Relaxed structures from a DFT study of a free-standing (111) film of 5 cation layers cut from cubic P-43m ZrO2; at +3% biaxial strain, bare

They can include metastable forms, forms that only their symmetry keeps from distorting, and reference structures, such as a clean host or a free molecule. Many lattices were held, and may come from another functional. Learned potentials proposed many of the starting structures, and made any amorphous part.

A bulk crystal (ZrO2), relaxed in r2SCAN+rVV10 with the lattice of the film's plane held:
{"group": "R3m", "cell": {"a": 7.434, "c": 8.557}, "sites": [["O", "3a", 0, 0, 0.2791], ["O", "3a", 0, 0, 0.7726], ["O", "9b", 0.028, 0.514, 0.7397], ["O", "9b", 0.0406, 0.5203, 0.2426], ["Zr", "3a", 0, 0, 0.0085], ["Zr", "9b", 0.1683, 0.3366, 0.3309]]}

A film (40 O and 20 Zr atoms), relaxed in r2SCAN+rVV10:
60
Lattice="7.4344 0 0 3.7172 6.4384 0 0 0 27.5" pbc="T T F"
O 3.491 5.003 6.999
O 1.619 1.277 7.321
O 7.661 4.102 7.267
O 5.49 1.107 7.434
Zr 7.284 2.205 7.894
Zr 9.185 5.335 7.978
Zr 5.15 5.501 8.087
Zr 3.592 1.952 8.153
O 5.12 3.449 8.562
O 7.119 6.387 8.589
O 2.242 3.38 8.888
O 7.42 0.105 8.995
O 7.256 2.598 9.869
O 9.035 5.53 10.098
O 3.87 1.899 10.249
O 5.563 5.277 10.322
Zr 5.489 3.18 10.793
Zr 7.288 6.307 10.806
Zr 9.155 3.245 10.883
Zr 11.041 6.356 11.011
O 1.539 1.222 11.429
O 3.446 4.34 11.453
O 5.872 1.147 11.738
O 7.531 4.244 11.74
O 3.541 0.168 12.856
O 5.324 3.338 12.885
O 2.021 3.095 13.201
O 3.915 6.284 13.207
Zr 1.863 1.044 13.705
Zr 3.705 4.237 13.703
Zr 5.565 1.117 13.797
Zr 7.439 4.364 13.798
O 7.23 2.317 14.293
O 9.125 5.504 14.299
O 3.889 1.995 14.645
O 5.823 5.266 14.617
O 1.557 1.017 15.764
O 3.615 4.358 15.762
O 7.7 4.262 16.047
O 5.891 0.94 16.071
Zr 7.539 2.245 16.489
Zr 9.425 5.356 16.618
Zr 3.857 2.296 16.695
Zr 5.657 5.422 16.709
O 5.583 3.325 17.177
O 3.56 0.265 17.251
O 2.11 3.072 17.403
O 3.89 6.002 17.633
O 7.441 2.057 18.505
O 8.904 5.222 18.613
O 4.027 2.215 18.911
O 6.027 5.153 18.937
Zr 3.836 0.213 19.346
Zr 5.994 3.102 19.412
Zr 1.959 3.266 19.523
Zr 3.859 6.396 19.608
O 1.938 1.056 20.066
O 5.808 0.886 20.18
O 3.485 4.499 20.233
O 7.654 3.597 20.501

A film (40 O and 20 Zr atoms), relaxed in r2SCAN+rVV10:
60
Lattice="7.4344 0 0 3.7172 6.4384 0 0 0 27.5" pbc="T T F"
O 4.539 4.15 7.022
O 1.569 0.947 7.282
O 5.928 1.213 7.394
O 7.543 4.409 7.445
Zr 7.642 2.302 7.915
Zr 5.653 5.493 8.036
Zr 4.14 2.492 8.114
Zr 9.216 5.575 8.192
O 2.311 3.498 8.508
O 3.856 0.351 8.634
O 5.759 3.23 9.048
O 3.697 5.974 8.966
O 8.053 2.052 9.869
O 8.928 5.291 10.244
O 5.906 5.526 10.195
O 3.688 2.304 10.34
Zr 3.749 0.286 10.815
Zr 0.16 0.193 10.901
Zr 9.333 3.336 10.873
Zr 5.536 3.411 11.061
O 5.877 1.295 11.314
O 3.845 4.598 11.522
O 1.88 1.052 11.81
O 7.374 3.821 11.842
O 7.955 6.332 12.793
O 2.151 3.323 13.026
O 7.27 0.102 13.221
O 5.119 3.028 13.175
Zr 3.703 4.519 13.711
Zr 5.515 1.135 13.798
Zr 7.547 4.466 13.798
Zr 1.73 1.186 13.87
O 5.771 5.506 14.075
O 7.508 2.41 14.382
O 9.261 5.245 14.745
O 3.511 1.602 14.782
O 4.17 4.117 15.69
O 5.747 1.12 15.945
O 1.252 0.775 15.991
O 7.189 4.385 16.074
Zr 7.332 2.323 16.529
Zr 3.763 2.307 16.706
Zr 5.432 5.385 16.732
Zr 9.062 5.437 16.817
O 1.917 3.291 17.071
O 3.681 0.247 17.337
O 5.505 3.092 17.614
O 3.454 5.722 17.698
O 7.74 1.776 18.451
O 5.727 5.356 18.821
O 3.442 2.247 18.926
O 8.59 5.027 18.915
Zr 3.579 0.244 19.438
Zr 8.907 3.055 19.435
Zr 3.778 6.359 19.634
Zr 5.36 3.248 19.666
O 5.525 0.989 19.999
O 1.749 0.926 20.402
O 3.823 4.458 20.388
O 7.164 3.405 20.479

A film (40 O and 20 Zr atoms), relaxed in r2SCAN+rVV10 with its symmetry held:
60
Lattice="7.4344 0 0 3.7172 6.4384 0 0 0 27" pbc="T T F"
O 1.645 0.95 6.989
O 5.79 0.95 6.989
O 3.717 4.539 6.989
O 7.434 4.292 7.186
Zr 7.434 2.077 7.73
Zr 5.516 5.4 7.73
Zr 9.353 5.4 7.73
Zr 3.717 2.146 7.901
O 3.717 0.191 8.415
O 2.024 3.124 8.415
O 5.41 3.124 8.415
O 0 0 8.676
O 7.434 2.383 9.8
O 5.781 5.247 9.8
O 9.088 5.247 9.8
O 3.717 2.146 10.072
Zr 5.606 3.237 10.554
Zr 9.263 3.237 10.554
Zr 7.434 6.404 10.554
Zr 0 0 10.679
O 1.712 0.989 11.213
O 5.722 0.989 11.213
O 3.717 4.461 11.213
O 7.434 4.292 11.47
O 3.717 0.262 12.662
O 2.085 3.088 12.662
O 5.349 3.088 12.662
O 0 0 12.975
Zr 1.885 1.088 13.413
Zr 5.549 1.088 13.413
Zr 3.717 4.262 13.413
Zr 7.434 4.292 13.517
O 7.434 2.322 14.052
O 5.729 5.277 14.052
O 9.14 5.277 14.052
O 3.717 2.146 14.359
O 1.645 0.95 15.521
O 5.789 0.95 15.521
O 3.717 4.539 15.521
O 7.434 4.292 15.807
Zr 7.434 2.109 16.263
Zr 5.544 5.384 16.263
Zr 9.325 5.384 16.263
Zr 3.717 2.146 16.402
O 3.717 0.17 16.947
O 2.006 3.134 16.947
O 5.428 3.134 16.947
O 0 0 17.199
O 7.434 2.398 18.315
O 5.794 5.24 18.315
O 9.075 5.24 18.315
O 3.717 2.146 18.646
Zr 5.627 3.249 19.072
Zr 9.242 3.249 19.072
Zr 7.434 6.38 19.072
Zr 0 0 19.227
O 1.726 0.997 19.77
O 5.708 0.997 19.77
O 3.717 4.445 19.77
O 7.434 4.292 20.011

A film (40 O and 20 Zr atoms), relaxed in r2SCAN+rVV10:
60
Lattice="7.4344 0 0 3.7172 6.4384 0 0 0 27.5" pbc="T T F"
O 0.941 0.88 7.024
O 3.518 4.331 7.102
O 7.618 4.297 7.113
O 5.462 1.091 7.497
Zr 7.337 2.363 7.837
Zr 9.237 5.292 7.865
Zr 3.843 2.402 8.063
Zr 5.223 5.633 8.069
O 3.06 0.454 8.584
O 5.509 3.523 8.574
O 1.911 3.097 8.683
O 3.532 6.009 9.051
O 8.528 5.252 9.802
O 7.271 2.161 9.89
O 3.9 2.314 10.164
O 5.651 5.368 10.424
Zr 3.648 0.249 10.683
Zr 5.722 3.277 10.794
Zr 9.224 3.37 10.769
Zr 7.519 0.194 10.973
O 1.799 1.348 11.424
O 3.148 4.683 11.506
O 5.686 0.962 11.559
O 7.494 3.836 11.808
O 4.993 3.145 12.72
O 7.292 6.424 12.755
O 0.252 0.083 13.12
O 2.066 3.139 13.414
Zr 3.737 4.476 13.629
Zr 2.048 1.085 13.7
Zr 5.587 1.173 13.706
Zr 7.603 4.438 13.787
O 7.037 2.46 14.32
O 9.28 5.575 14.275
O 5.795 5.177 14.479
O 3.871 1.666 14.704
O 1.414 0.91 15.66
O 3.687 4.281 15.689
O 7.749 4.35 15.978
O 5.908 0.94 16.172
Zr 7.566 2.293 16.437
Zr 9.522 5.343 16.597
Zr 5.684 5.406 16.629
Zr 3.96 2.28 16.682
O 5.679 3.339 17.154
O 3.465 0.293 17.252
O 2.145 3.031 17.308
O 3.93 5.875 17.628
O 7.516 2.009 18.45
O 8.871 5.17 18.536
O 4.075 2.219 18.864
O 6.033 5.128 18.983
Zr 3.847 0.19 19.306
Zr 6.071 3.044 19.383
Zr 1.995 3.235 19.463
Zr 3.938 6.355 19.582
O 1.998 1.053 20.049
O 5.856 0.856 20.106
O 3.453 4.497 20.216
O 7.707 3.528 20.476
